Relaxed point defects in Bi2YO4Cl (P4/mmm)

Each is one defect in a periodic cell, named by the atoms that it adds and removes. Nearby atoms may have rearranged, and its site needn't be the most stable one. Unless it was free, the lattice is the bulk crystal's, which may come from another functional.

O in place of one Bi atom (Bi15Cl8O33Y8, charge -1), loosely relaxed in r2SCAN:
64
Lattice="-7.7205 -7.7205 0 7.7205 -7.7205 0 0 -7.7205 8.9808" pbc="T T T"
Y -3.872 -11.582 0.018
Y 0.077 -11.552 0.003
Y 3.837 -11.594 0.017
Y -0.029 -7.735 0.028
Y 3.841 -7.73 0.008
Y -3.845 -7.635 0.003
Y -0.023 -3.867 0.008
O 1.953 -11.281 1.119
O -3.58 -5.759 1.124
O 5.837 -7.634 1.346
O 0.064 -1.875 1.344
O -1.903 -11.69 1.378
O -0.083 -9.658 1.437
O -3.973 -9.613 1.375
O 3.957 -9.57 1.428
O -1.948 -7.795 1.433
O 1.899 -7.759 1.368
O -5.886 -7.531 1.416
O -0.045 -5.809 1.368
O -1.867 -3.757 1.431
O 0.182 -13.571 1.455
O 3.822 -5.812 1.45
O 1.897 -3.886 1.452
O 1.401 -14.031 2.115
Bi -5.827 -9.678 2.545
Bi -1.948 -9.661 2.52
Bi 1.942 -9.715 2.472
Bi 5.822 -9.605 2.52
Bi -2.006 -5.771 2.466
Bi 1.871 -5.842 2.513
Bi -1.971 -13.537 2.562
Cl -3.85 -15.413 4.495
Cl -7.699 -11.556 4.487
Cl -3.928 -11.623 4.46
Cl -0.074 -7.771 4.512
Cl -0.036 -15.463 4.642
Cl 3.864 -15.487 4.564
Cl -0.06 -11.559 4.565
Cl 3.945 -11.497 4.557
Bi -5.825 -13.536 6.446
Bi -1.941 -17.368 6.498
Bi 1.916 -17.355 6.481
Bi -1.928 -13.511 6.471
Bi 1.91 -13.514 6.472
Bi 5.757 -13.488 6.496
Bi -1.972 -9.681 6.459
Bi 1.938 -9.671 6.487
O 1.905 -19.344 7.478
O -3.914 -13.524 7.478
O -0.045 -21.242 7.641
O -1.937 -19.284 7.615
O -3.857 -17.369 7.611
O 0.011 -17.369 7.637
O 3.825 -17.372 7.606
O -5.811 -15.478 7.634
O 5.757 -15.461 7.575
O -1.94 -15.417 7.634
O 1.923 -15.416 7.602
O 0.006 -13.504 7.602
O 3.854 -13.496 7.633
O -1.942 -11.602 7.606
O 1.931 -11.572 7.639
O -0.035 -9.667 7.576
Y -0.052 -7.758 8.874

O in place of one Bi atom (Bi15Cl8O33Y8, charge -3), loosely relaxed in r2SCAN:
64
Lattice="-7.7205 -7.7205 0 7.7205 -7.7205 0 0 -7.7205 8.9808" pbc="T T T"
Y -3.827 -11.615 0.043
Y -3.882 -7.682 0.019
Y -0.029 -7.734 0.035
Y 3.893 -7.692 0.042
Y -3.885 -3.902 0.018
Y -0.028 -3.851 0.034
O 0.287 -13.512 0.916
O 1.977 -11.217 1.082
O -5.74 -8.087 1.084
O -3.656 -5.791 1.174
O -1.848 -11.734 1.429
O -3.746 -9.769 1.434
O -0.077 -9.657 1.397
O 3.974 -9.54 1.436
O 1.893 -7.76 1.399
O 5.864 -7.578 1.422
O -0.031 -5.792 1.374
O 3.758 -5.793 1.385
O 1.893 -3.825 1.399
O -0.072 -1.928 1.396
O -1.927 -7.78 1.456
O -1.925 -3.803 1.454
O 0.261 -13.552 2.379
Bi -1.903 -9.696 2.547
Bi 1.95 -9.7 2.462
Bi -5.772 -9.605 2.464
Bi 5.82 -9.61 2.546
Bi -2.04 -5.791 2.477
Bi 1.892 -5.791 2.478
Bi -1.876 -13.518 2.665
Cl -0.022 -19.272 4.516
Cl -3.884 -11.561 4.543
Cl -0.024 -7.754 4.516
Cl 3.835 -7.746 4.542
Cl 3.894 -11.541 4.562
Cl -3.825 -7.762 4.563
Cl -0.056 -15.506 4.735
Cl -0.055 -11.519 4.726
Bi -5.799 -13.513 6.372
Bi -1.938 -17.37 6.504
Bi 1.952 -17.345 6.48
Bi -1.932 -13.514 6.501
Bi 1.926 -13.513 6.498
Bi 5.796 -13.513 6.468
Bi -1.937 -9.657 6.505
Bi 1.952 -9.681 6.482
O 0.005 -21.232 7.47
O 1.934 -19.319 7.458
O -5.787 -15.427 7.459
O -3.896 -13.513 7.505
O -1.923 -19.296 7.616
O -3.869 -17.389 7.63
O 3.85 -17.357 7.63
O 0.02 -17.338 7.596
O -1.932 -15.438 7.63
O 1.945 -15.41 7.649
O 5.798 -15.449 7.611
O -0.005 -13.512 7.622
O 3.887 -13.513 7.61
O -1.932 -11.589 7.629
O 1.946 -11.616 7.649
O 0.019 -9.687 7.595
Y 0.076 -19.271 8.955
Y -7.644 -15.473 8.958

O in place of one Bi atom (Bi15Cl8O33Y8, charge -5), loosely relaxed in r2SCAN:
64
Lattice="-7.7205 -7.7205 0 7.7205 -7.7205 0 0 -7.7205 8.9808" pbc="T T T"
Y 0.032 -11.658 0.009
Y -3.892 -3.937 0.007
Y -0.006 -3.873 0.003
Y 3.866 -3.874 0.003
O -0.215 -13.537 1.161
O 1.932 -11.436 1.153
O -5.79 -7.918 1.209
O -3.64 -5.815 1.155
O -1.902 -7.804 1.323
O 5.76 -7.803 1.316
O 0.036 -5.831 1.308
O 3.818 -5.833 1.309
O -1.98 -11.573 1.355
O -3.854 -9.691 1.353
O -0.037 -9.692 1.397
O 3.9 -9.686 1.394
O 1.927 -7.801 1.429
O 1.926 -3.875 1.43
O -1.883 -3.846 1.357
O -0.007 -1.967 1.352
Bi -1.882 -13.556 2.405
Bi -1.978 -5.833 2.403
Bi 1.932 -9.831 2.476
Bi -1.955 -9.668 2.474
Bi 5.815 -9.666 2.478
Bi -5.79 -9.585 2.454
Bi 1.93 -5.829 2.461
Cl -0.659 -11.644 4.306
Cl 4.505 -11.644 4.296
Cl -0.019 -15.454 4.5
Cl -7.592 -11.608 4.461
Cl -4 -11.609 4.463
Cl -0.001 -7.802 4.473
Cl 3.86 -7.797 4.475
Cl -3.838 -7.739 4.497
O 1.911 -11.523 5.128
Bi 1.926 -13.289 6.311
Bi -5.795 -13.544 6.398
Bi -1.922 -13.537 6.443
Bi 5.779 -13.536 6.438
Bi 1.927 -9.81 6.391
Bi -1.928 -17.402 6.466
Bi 1.926 -17.378 6.498
Bi -1.936 -9.681 6.466
O -0.013 -21.229 7.477
O 1.928 -19.351 7.504
O -3.855 -13.509 7.471
O 0.004 -13.501 7.539
O 3.861 -13.501 7.542
O -1.939 -19.34 7.567
O -3.829 -17.415 7.57
O -0.031 -17.429 7.586
O 3.887 -17.431 7.584
O -1.909 -15.459 7.565
O 5.768 -15.457 7.562
O -5.791 -15.303 7.609
O -1.922 -11.62 7.567
O -0.033 -9.698 7.567
O 1.93 -15.611 7.712
O 1.931 -11.585 7.756
Y 0.026 -15.491 8.952
Y 3.831 -15.491 8.951
Y -7.65 -15.416 8.974
Y -3.93 -15.415 8.973

O in place of one Bi atom (Bi15Cl8O33Y8, charge -2, atomic moments summing to 0.9 μB), loosely relaxed in r2SCAN:
64
Lattice="-7.7205 -7.7205 0 7.7205 -7.7205 0 0 -7.7205 8.9808" pbc="T T T"
Y -3.837 -11.6 0.015
Y 3.832 -11.613 0.014
Y -3.879 -7.684 0.007
Y -0.04 -7.72 0.024
Y 3.884 -7.697 0.014
Y -0.041 -3.853 0.029
O 0.576 -13.482 1.12
O 1.967 -11.223 1.099
O -5.737 -8.146 1.053
O -3.672 -5.791 1.157
O -1.784 -11.793 1.409
O -3.725 -9.811 1.439
O -0.076 -9.643 1.384
O 3.976 -9.505 1.422
O 1.885 -7.724 1.381
O 5.918 -7.509 1.398
O -0.069 -5.787 1.374
O 3.769 -5.785 1.44
O 1.883 -3.851 1.383
O -0.084 -1.931 1.396
O -1.943 -7.784 1.459
O -1.948 -3.795 1.459
O 0.33 -13.716 2.434
Bi -1.889 -9.68 2.55
Bi 1.95 -9.671 2.451
Bi -5.765 -9.64 2.458
Bi 5.818 -9.615 2.543
Bi -2.07 -5.79 2.48
Bi 1.831 -5.792 2.496
Bi -2.067 -13.506 2.66
Cl -0.043 -19.275 4.523
Cl -3.904 -15.425 4.527
Cl -3.894 -11.593 4.524
Cl -0.032 -7.742 4.521
Cl 3.899 -11.528 4.565
Cl -3.813 -7.776 4.567
Cl -0.064 -15.515 4.732
Cl -0.018 -11.552 4.661
Bi -5.808 -13.504 6.394
Bi -1.943 -17.355 6.488
Bi 1.945 -17.333 6.468
Bi -1.929 -13.506 6.487
Bi 1.92 -13.509 6.484
Bi 5.806 -13.51 6.505
Bi -1.943 -9.66 6.491
Bi 1.949 -9.682 6.472
O 1.921 -19.308 7.467
O -5.793 -15.419 7.457
O -3.902 -13.502 7.489
O -0.01 -21.23 7.607
O -1.924 -19.274 7.613
O -3.876 -17.383 7.62
O 3.849 -17.355 7.612
O 0.012 -17.336 7.593
O 5.8 -15.469 7.611
O -1.938 -15.426 7.621
O 1.946 -15.411 7.637
O -0.001 -13.507 7.611
O 3.89 -13.511 7.624
O -1.932 -11.586 7.626
O 1.945 -11.612 7.636
O 0.022 -9.674 7.602
Y 0.069 -19.229 8.924
Y 0.09 -7.788 8.928

O in place of one Bi atom (Bi15Cl8O33Y8, charge -4, atomic moments summing to 0.9 μB), loosely relaxed in r2SCAN:
64
Lattice="-7.7205 -7.7205 0 7.7205 -7.7205 0 0 -7.7205 8.9808" pbc="T T T"
Y 0.047 -11.663 0.018
Y -3.841 -11.597 0.018
Y -7.695 -7.701 0.008
Y -3.892 -7.701 0.005
Y -3.91 -3.944 0.019
Y -0.028 -3.878 0.019
O -5.793 -7.936 1.134
O -0.233 -13.546 1.168
O 1.928 -11.455 1.173
O -3.633 -5.829 1.168
O -1.896 -7.819 1.311
O 5.75 -7.813 1.321
O 0.045 -5.832 1.287
O 3.816 -5.83 1.293
O -1.977 -11.579 1.375
O -3.839 -9.689 1.357
O -0.037 -9.694 1.382
O 3.896 -9.693 1.385
O 1.928 -7.805 1.376
O -1.889 -3.86 1.374
O 1.926 -3.865 1.433
O -0.025 -1.966 1.362
Bi -1.89 -13.562 2.417
Bi -5.792 -9.573 2.437
Bi -1.969 -5.846 2.414
Bi 1.928 -5.834 2.443
Bi 1.929 -9.819 2.469
Bi -1.937 -9.676 2.478
Bi 5.795 -9.677 2.483
Cl -0.607 -11.71 4.346
Cl 4.494 -11.739 4.32
Cl -0.048 -15.457 4.512
Cl -7.59 -11.604 4.476
Cl -3.984 -11.61 4.477
Cl 3.828 -7.854 4.506
Cl 0.022 -7.84 4.503
Cl -3.812 -7.733 4.514
O 1.987 -11.293 5.125
Bi -5.793 -13.512 6.367
Bi -1.946 -13.537 6.437
Bi 5.8 -13.538 6.444
Bi 1.928 -13.285 6.355
Bi -1.908 -17.407 6.464
Bi 1.927 -17.353 6.459
Bi -1.963 -9.688 6.469
Bi 1.921 -9.712 6.517
O 0.04 -21.258 7.499
O 1.929 -19.331 7.482
O -5.794 -15.42 7.498
O -3.904 -13.54 7.495
O -0.002 -13.485 7.512
O 3.851 -13.481 7.513
O -1.915 -19.341 7.582
O -3.838 -17.423 7.56
O -0.001 -17.409 7.581
O 3.855 -17.409 7.588
O -1.913 -15.465 7.56
O 1.929 -15.492 7.607
O 5.766 -15.46 7.567
O -1.953 -11.624 7.579
O -0.043 -9.703 7.573
O 1.921 -11.579 7.76
Y 0.03 -15.487 8.937
Y 3.826 -15.488 8.942

Cl in place of one Y atom (Bi16Cl9O32Y7, charge -2), loosely relaxed in r2SCAN:
64
Lattice="-7.7205 -7.7205 0 7.7205 -7.7205 0 0 -7.7205 8.9808" pbc="T T T"
Y 0.004 -11.63 0.021
Y -3.844 -11.539 0.006
Y 0.03 -7.711 0.008
Y -3.864 -3.882 0.001
Y 3.934 -7.723 0.112
O -1.932 -11.491 1.34
O -1.94 -7.714 1.348
O 0.034 -5.802 1.341
O -1.886 -3.885 1.334
O 1.916 -11.593 1.374
O 3.866 -9.737 1.377
O -3.887 -9.649 1.397
O 0.034 -9.611 1.392
O -5.692 -7.685 1.449
O 2.002 -7.715 1.414
O -3.852 -5.757 1.38
O 3.828 -5.667 1.358
O 1.859 -3.782 1.361
O -0.082 -1.857 1.433
O -0.081 -13.408 1.525
O 5.329 -7.673 1.961
Bi -1.941 -5.774 2.447
Bi 1.851 -13.54 2.496
Bi 1.942 -9.669 2.492
Bi -5.854 -9.555 2.483
Bi -1.946 -9.618 2.463
Bi 1.936 -5.727 2.469
Bi -1.941 -13.421 2.6
Bi 5.766 -9.667 2.582
Cl 0.014 -11.602 4.388
Cl 0.04 -7.73 4.446
Cl 0.012 -19.285 4.489
Cl -0.006 -15.412 4.531
Cl 3.895 -11.628 4.499
Cl -3.921 -11.548 4.511
Cl -3.821 -7.732 4.528
Cl -3.911 -15.429 4.662
Bi -1.937 -9.834 6.329
Bi 5.865 -13.392 6.426
Bi 1.982 -9.656 6.402
Bi 1.976 -17.375 6.536
Bi -1.914 -17.335 6.501
Bi -5.832 -13.59 6.493
Bi -1.949 -13.558 6.487
Bi 2.011 -13.531 6.526
O 0.023 -10.088 7.149
O 5.873 -15.488 7.359
O -0.013 -21.075 7.506
O -5.738 -15.512 7.476
O -1.943 -19.256 7.58
O 1.975 -19.273 7.619
O -3.811 -17.356 7.618
O 0.013 -17.36 7.62
O 3.923 -17.335 7.609
O -1.901 -15.425 7.628
O 3.987 -13.577 7.614
O -3.881 -13.543 7.607
O 0.016 -13.493 7.57
O -2.008 -11.643 7.575
O 2.049 -11.638 7.614
O 1.972 -15.429 7.681
Cl 6.822 -15.95 8.785
Y 0.003 -11.538 8.914
Y -3.953 -15.439 8.972

Cl in place of one Y atom (Bi16Cl9O32Y7, charge -4), loosely relaxed in r2SCAN:
64
Lattice="-7.7205 -7.7205 0 7.7205 -7.7205 0 0 -7.7205 8.9808" pbc="T T T"
Cl -1.396 -14.05 0.008
Y 4.004 -7.751 0.004
O -1.869 -7.773 1.341
O 0.06 -5.849 1.34
O 2.049 -11.63 1.357
O -1.957 -11.514 1.366
O 3.922 -9.763 1.351
O 0.067 -9.719 1.371
O -3.873 -9.645 1.378
O 2.006 -7.781 1.366
O -3.77 -5.835 1.37
O 3.798 -5.752 1.367
O -1.882 -3.957 1.361
O 1.921 -3.84 1.374
O -5.705 -7.661 1.481
O -0.06 -2.005 1.474
O 0.116 -13.173 1.889
O 5.443 -7.82 1.914
Bi 2.009 -9.722 2.449
Bi -1.929 -9.678 2.464
Bi -5.865 -9.574 2.474
Bi -1.869 -5.847 2.453
Bi 1.963 -5.784 2.463
Bi -1.912 -13.514 2.559
Bi 2.034 -13.537 2.606
Bi 5.823 -9.747 2.606
Cl -3.857 -11.587 4.435
Cl -3.858 -7.788 4.369
Cl 0.037 -7.748 4.442
Cl 0.067 -3.86 4.371
Cl 0.03 -15.473 4.538
Cl 3.868 -11.588 4.543
Cl -3.865 -15.496 4.606
Cl 0.062 -11.58 4.598
Bi -5.697 -13.542 6.376
Bi 5.799 -13.523 6.423
Bi -1.902 -9.746 6.37
Bi -1.931 -17.404 6.513
Bi 2.004 -17.448 6.526
Bi -1.875 -13.57 6.522
Bi 1.962 -13.511 6.513
Bi 1.857 -9.577 6.497
O 0.102 -20.89 7.088
O 5.457 -15.549 7.092
O -5.71 -15.386 7.5
O -0.055 -9.736 7.491
O 2.045 -19.357 7.624
O -1.962 -19.241 7.61
O 3.912 -17.486 7.619
O -3.875 -17.363 7.599
O 0.062 -17.445 7.607
O -1.869 -15.498 7.632
O 2.004 -15.504 7.604
O -3.766 -13.559 7.611
O 0.055 -13.569 7.629
O 3.801 -13.48 7.607
O -1.884 -11.67 7.604
O 1.929 -11.567 7.596
Y 0.031 -19.444 8.978
Y -3.944 -15.454 8.978
Y 0.08 -15.518 8.976
Y -3.791 -11.648 8.977
Y 3.864 -11.582 8.978
Y 0.014 -11.497 8.974

Cl in place of one Y atom (Bi16Cl9O32Y7, charge +1, atomic moments summing to 0.9 μB), loosely relaxed in r2SCAN:
64
Lattice="-7.7205 -7.7205 0 7.7205 -7.7205 0 0 -7.7205 8.9808" pbc="T T T"
Y 3.836 -11.553 0.002
Cl 0.245 -0.26 0.004
Y -3.809 -7.697 0.147
O 0.272 -1.556 0.883
O 1.924 -11.537 1.339
O -0.025 -5.781 1.287
O 1.832 -3.774 1.336
O -1.893 -11.62 1.38
O -3.79 -9.727 1.445
O -0.021 -9.644 1.357
O 3.828 -9.647 1.437
O 1.921 -7.713 1.371
O 5.754 -7.72 1.385
O 3.826 -5.748 1.369
O -3.711 -5.636 1.379
O -1.756 -3.633 1.38
O 0.086 -13.469 1.506
O -1.929 -7.724 1.489
O -5.439 -7.64 1.706
Bi 1.921 -5.744 2.443
Bi -1.891 -13.542 2.493
Bi 1.875 -9.617 2.5
Bi -1.851 -5.707 2.498
Bi 2 -13.427 2.583
Bi -1.851 -9.678 2.551
Bi -5.611 -9.607 2.556
Bi 5.629 -9.548 2.556
Cl 3.816 -7.738 4.419
Cl 0.029 -15.416 4.488
Cl -3.972 -11.616 4.459
Cl 0.043 -11.611 4.462
Cl 3.9 -11.465 4.513
Cl -3.823 -7.73 4.509
Cl -0.018 -7.735 4.485
Cl 0.028 -19.261 4.554
Bi 1.952 -13.577 6.426
Bi -5.886 -13.336 6.41
Bi 1.874 -9.828 6.43
Bi -2.021 -9.702 6.396
Bi -1.977 -17.356 6.533
Bi 1.9 -17.306 6.465
Bi -2.018 -13.584 6.482
Bi 5.818 -13.552 6.48
O -0.091 -9.993 7.289
O 1.937 -19.261 7.528
O 5.738 -15.51 7.455
O 0 -13.507 7.49
O 1.998 -11.64 7.537
O 0.012 -21.194 7.576
O -1.961 -19.263 7.608
O 0 -17.357 7.597
O 3.819 -17.365 7.637
O -3.944 -17.271 7.639
O 1.925 -15.416 7.611
O -4.099 -13.699 7.597
O 3.892 -13.531 7.592
O -2.09 -11.736 7.607
O -1.939 -15.411 7.693
O -6.17 -15.76 8.142
Y -0.031 -11.631 8.837
Y -0.009 -19.329 8.98
Y -0.002 -15.436 8.977
Y 3.892 -15.421 8.96
Y 3.876 -11.592 8.976

Cl in place of one Y atom (Bi16Cl9O32Y7, charge -1, atomic moments summing to 0.9 μB), loosely relaxed in r2SCAN:
64
Lattice="-7.7205 -7.7205 0 7.7205 -7.7205 0 0 -7.7205 8.9808" pbc="T T T"
Y -3.866 -11.573 0.003
Y 0.014 -11.631 0.021
Y 3.85 -11.583 0.003
Y -0.01 -7.721 0.004
Y 3.824 -7.704 0.068
O 0.005 -5.797 1.347
O 1.934 -11.572 1.372
O -1.954 -11.536 1.354
O -3.876 -9.664 1.375
O 3.857 -9.682 1.392
O 0.002 -9.636 1.389
O -1.952 -7.717 1.363
O 1.94 -7.722 1.41
O -3.845 -5.745 1.37
O 3.809 -5.724 1.377
O -1.897 -3.851 1.355
O 1.879 -3.818 1.37
O -0.014 -1.902 1.408
O -0.041 -13.382 1.528
O -5.671 -7.686 1.467
O 5.54 -7.659 1.655
Bi 1.88 -13.534 2.499
Bi 1.916 -9.67 2.499
Bi 5.762 -9.674 2.545
Bi -5.801 -9.566 2.487
Bi -1.952 -9.63 2.473
Bi -1.951 -5.78 2.464
Bi 1.913 -5.743 2.487
Bi -1.917 -13.424 2.559
Cl -3.851 -15.453 4.508
Cl -0.008 -15.421 4.505
Cl -0.042 -11.569 4.49
Cl 3.919 -11.603 4.494
Cl 7.7 -11.554 4.484
Cl -3.87 -11.53 4.531
Cl -3.822 -7.737 4.541
Cl 0.015 -7.722 4.476
Bi -1.985 -9.795 6.36
Bi 2.005 -9.634 6.411
Bi -1.923 -17.357 6.497
Bi 1.933 -17.378 6.514
Bi -5.818 -13.56 6.484
Bi -1.956 -13.552 6.479
Bi 1.973 -13.529 6.503
Bi 5.876 -13.424 6.468
O 0.029 -9.924 7.286
O 0.019 -21.09 7.516
O -5.693 -15.486 7.451
O -1.948 -19.284 7.589
O 1.973 -19.265 7.614
O -3.828 -17.383 7.61
O -0.006 -17.373 7.616
O 3.893 -17.32 7.595
O 5.878 -15.469 7.578
O -1.926 -15.437 7.612
O 3.938 -13.584 7.597
O -3.867 -13.51 7.61
O -0.008 -13.501 7.575
O -1.978 -11.604 7.565
O 2.001 -11.631 7.597
O 1.923 -15.433 7.651
Cl 6.937 -16.093 8.856
Y 0.018 -11.584 8.939
Y -3.94 -15.431 8.967

Cl in place of one Y atom (Bi16Cl9O32Y7, charge -3, atomic moments summing to 0.9 μB), loosely relaxed in r2SCAN:
64
Lattice="-7.7205 -7.7205 0 7.7205 -7.7205 0 0 -7.7205 8.9808" pbc="T T T"
Y 4.004 -7.728 0.048
Y 0.01 -3.786 0.001
O -1.948 -11.57 1.346
O 0.054 -9.719 1.343
O -1.88 -7.762 1.345
O 1.983 -11.665 1.355
O 3.893 -9.776 1.351
O -3.862 -9.654 1.376
O 2.007 -7.767 1.381
O -3.796 -5.827 1.393
O 0.062 -5.846 1.355
O 3.841 -5.739 1.364
O -1.891 -3.961 1.353
O 1.921 -3.845 1.376
O -5.7 -7.685 1.462
O -0.073 -2.001 1.481
O 0.018 -13.289 1.781
O 5.351 -7.791 1.981
Bi -1.925 -9.694 2.441
Bi 1.984 -9.732 2.448
Bi -5.875 -9.586 2.481
Bi -1.876 -5.845 2.46
Bi 1.954 -5.788 2.47
Bi 2.007 -13.567 2.566
Bi -1.99 -13.501 2.619
Bi 5.808 -9.749 2.605
Cl 0.063 -3.842 4.32
Cl -3.858 -7.741 4.432
Cl 0.04 -7.739 4.435
Cl 0.019 -15.478 4.544
Cl 0.037 -11.587 4.546
Cl 3.828 -11.595 4.518
Cl -3.843 -11.549 4.459
Cl -3.878 -15.493 4.655
Bi -5.693 -13.525 6.371
Bi 5.78 -13.437 6.361
Bi -1.876 -9.732 6.403
Bi -1.929 -17.388 6.51
Bi 2.016 -17.421 6.531
Bi -1.874 -13.563 6.516
Bi 1.975 -13.511 6.537
Bi 1.866 -9.562 6.494
O 0.072 -20.789 7.007
O 5.545 -15.457 7.169
O -5.717 -15.367 7.495
O -0.038 -9.738 7.509
O -1.977 -19.273 7.617
O 2.059 -19.328 7.627
O -3.873 -17.359 7.6
O 0.05 -17.443 7.594
O 3.949 -17.426 7.622
O -1.871 -15.498 7.624
O 2.005 -15.491 7.635
O 0.044 -13.56 7.632
O -3.76 -13.548 7.622
O 3.853 -13.484 7.632
O -1.891 -11.645 7.585
O 1.935 -11.573 7.603
Y 0.01 -19.443 8.932
Y -3.872 -19.286 8.98
Y 0.069 -15.505 8.979
Y -3.933 -15.449 8.975
Cl 6.714 -14.463 8.966
Y -3.798 -11.642 8.979

Cl in place of one Bi atom (Bi15Cl9O32Y8, charge +2), loosely relaxed in r2SCAN:
64
Lattice="-7.7205 -7.7205 0 7.7205 -7.7205 0 0 -7.7205 8.9808" pbc="T T T"
O -5.79 -8.309 0.963
O 0.083 -9.604 1.337
O 3.773 -9.606 1.339
O 1.928 -3.833 1.314
O -1.696 -11.766 1.416
O -3.663 -9.795 1.391
O -2.023 -7.594 1.392
O 1.928 -7.578 1.413
O 5.878 -7.594 1.393
O 0.002 -5.735 1.447
O 3.855 -5.736 1.445
O -2.164 -4.041 1.414
O -0.198 -2.072 1.39
O 1.919 -11.702 1.548
O 0.706 -13.697 1.677
O 3.158 -13.682 1.663
Cl 1.93 -13.075 2.237
Bi -5.788 -9.699 2.46
Bi -1.866 -9.691 2.501
Bi 5.727 -9.692 2.501
Bi -2.077 -13.529 2.631
Bi 1.93 -9.357 2.573
Bi -1.789 -5.809 2.629
Bi 1.929 -5.665 2.554
Cl 0.061 -7.681 4.417
Cl 3.795 -7.68 4.421
Cl -0.054 -15.497 4.54
Cl -3.787 -11.582 4.462
Cl 0.016 -11.583 4.538
Cl 3.842 -11.586 4.537
Cl 7.643 -11.58 4.461
Cl -3.808 -7.777 4.54
Bi -1.953 -17.341 6.413
Bi 1.929 -13.506 6.427
Bi 1.929 -9.704 6.435
Bi -1.912 -9.621 6.414
Bi 1.928 -17.283 6.457
Bi -1.951 -13.511 6.506
Bi 5.808 -13.513 6.506
Bi -5.794 -13.458 6.558
O -5.791 -15.417 7.436
O -0.039 -17.314 7.543
O 3.895 -17.313 7.546
O -1.926 -19.259 7.58
O -3.891 -17.396 7.57
O -1.966 -15.456 7.58
O 5.826 -15.458 7.583
O 1.929 -15.424 7.63
O -0.036 -13.517 7.587
O 3.893 -13.517 7.586
O 1.931 -11.631 7.581
O -1.937 -11.538 7.582
O 0.029 -9.677 7.568
O 1.929 -19.186 7.7
O 0.014 -21.204 7.76
O -3.879 -13.483 7.757
Y -0.054 -19.164 8.836
Y -3.811 -11.445 8.837
Y -3.904 -15.57 8.922
Y -0.015 -11.591 8.935
Y 3.873 -11.591 8.935
Y 0.042 -7.853 8.922
Y -0.034 -15.391 8.951
Y 3.892 -15.391 8.951

Cl in place of one Bi atom (Bi15Cl9O32Y8, charge -2), loosely relaxed in r2SCAN:
64
Lattice="-7.7205 -7.7205 0 7.7205 -7.7205 0 0 -7.7205 8.9808" pbc="T T T"
Y -3.844 -11.585 0
Y -0.036 -7.725 0.014
Y 3.876 -7.715 0
Y -0.036 -3.854 0.014
O 1.968 -11.21 1.037
O -5.75 -8.1 1.028
O -3.626 -5.79 1.09
O -1.844 -11.725 1.357
O -3.75 -9.765 1.401
O -0.069 -9.646 1.398
O 3.967 -9.537 1.398
O -1.933 -7.783 1.429
O 1.9 -7.727 1.369
O 5.872 -7.576 1.356
O -0.048 -5.79 1.36
O 3.818 -5.789 1.441
O 1.9 -3.851 1.369
O -1.933 -3.796 1.429
O -0.072 -1.932 1.4
O 0.232 -13.516 1.575
Bi 1.958 -9.684 2.432
Bi -5.764 -9.617 2.431
Bi -2.051 -5.79 2.448
Bi -1.908 -9.669 2.528
Bi 5.809 -9.63 2.528
Bi 1.862 -5.79 2.486
Bi -1.968 -13.511 2.557
Cl 1.459 -13.517 2.73
Cl -3.886 -11.617 4.478
Cl 3.888 -11.554 4.55
Cl 7.678 -11.566 4.504
Cl -3.83 -7.745 4.548
Cl -0.04 -7.734 4.504
Cl 3.831 -7.681 4.478
Cl -0.129 -15.566 4.698
Cl -0.126 -11.452 4.697
Bi -5.814 -13.509 6.383
Bi -1.939 -17.367 6.475
Bi 1.929 -17.347 6.456
Bi -1.929 -13.51 6.455
Bi 1.911 -13.511 6.475
Bi 5.81 -13.51 6.511
Bi -1.94 -9.653 6.476
Bi 1.93 -9.672 6.459
O 1.914 -19.322 7.446
O -5.807 -15.417 7.444
O -3.905 -13.509 7.443
O -1.928 -19.281 7.603
O -3.886 -17.385 7.591
O 0.012 -17.361 7.605
O 3.834 -17.354 7.59
O 5.793 -15.46 7.603
O -1.932 -15.435 7.597
O 1.93 -15.413 7.614
O -0.011 -13.509 7.6
O 3.876 -13.511 7.608
O -1.933 -11.584 7.597
O 1.932 -11.609 7.614
O 0.011 -9.66 7.605
O -0.018 -21.23 7.693
Y 0.073 -19.255 8.953
Y -7.648 -15.486 8.953
Y -3.872 -15.414 8.956
Y -3.875 -11.606 8.958

Cl in place of one Bi atom (Bi15Cl9O32Y8, charge -4), loosely relaxed in r2SCAN:
64
Lattice="-7.7205 -7.7205 0 7.7205 -7.7205 0 0 -7.7205 8.9808" pbc="T T T"
Y -3.855 -11.567 0.003
Y -0.023 -7.735 0.013
Y 3.865 -7.738 0.007
Y -0.023 -3.848 0.008
O -0.258 -13.511 1.077
O 1.925 -11.327 1.068
O -5.795 -7.966 1.079
O -3.606 -5.79 1.061
O -1.956 -11.539 1.391
O -3.824 -9.67 1.39
O -0.051 -9.639 1.401
O 3.899 -9.634 1.398
O -1.925 -7.769 1.401
O 5.766 -7.764 1.392
O 1.921 -7.738 1.381
O -0.027 -5.792 1.385
O 3.87 -5.792 1.376
O -1.922 -3.813 1.398
O 1.921 -3.849 1.373
O -0.048 -1.945 1.393
Bi -1.826 -13.511 2.43
Bi 1.924 -9.771 2.431
Bi -5.796 -9.538 2.426
Bi -2.056 -5.79 2.432
Bi -1.939 -9.655 2.524
Bi 5.786 -9.648 2.523
Bi 1.921 -5.792 2.462
Cl 1.974 -13.475 3.525
Cl -3.881 -11.591 4.482
Cl 0.001 -7.712 4.48
Cl 3.847 -7.71 4.483
Cl 0.009 -3.869 4.478
Cl -0.183 -15.626 4.674
Cl -0.209 -11.387 4.677
Cl 4.082 -11.354 4.68
Cl -3.668 -7.934 4.676
Bi -5.799 -13.511 6.321
Bi 1.919 -13.512 6.423
Bi -1.935 -17.368 6.484
Bi 1.92 -17.365 6.468
Bi -1.931 -13.511 6.467
Bi 5.775 -13.511 6.462
Bi -1.938 -9.652 6.484
Bi 1.92 -9.655 6.463
O 0.023 -21.231 7.442
O 1.922 -19.337 7.44
O -5.799 -15.408 7.442
O -3.904 -13.512 7.435
O -1.937 -19.316 7.602
O -3.882 -17.37 7.601
O 0.008 -17.369 7.61
O 3.838 -17.372 7.606
O 1.923 -15.46 7.611
O -1.935 -15.424 7.609
O 5.782 -15.424 7.604
O -0.026 -13.511 7.617
O 3.867 -13.511 7.602
O -1.936 -11.596 7.606
O 1.923 -11.562 7.602
O 0.007 -9.654 7.604
Y 0.032 -19.342 8.961
Y -7.688 -15.401 8.962
Y -3.906 -15.404 8.96
Y -3.905 -11.618 8.958
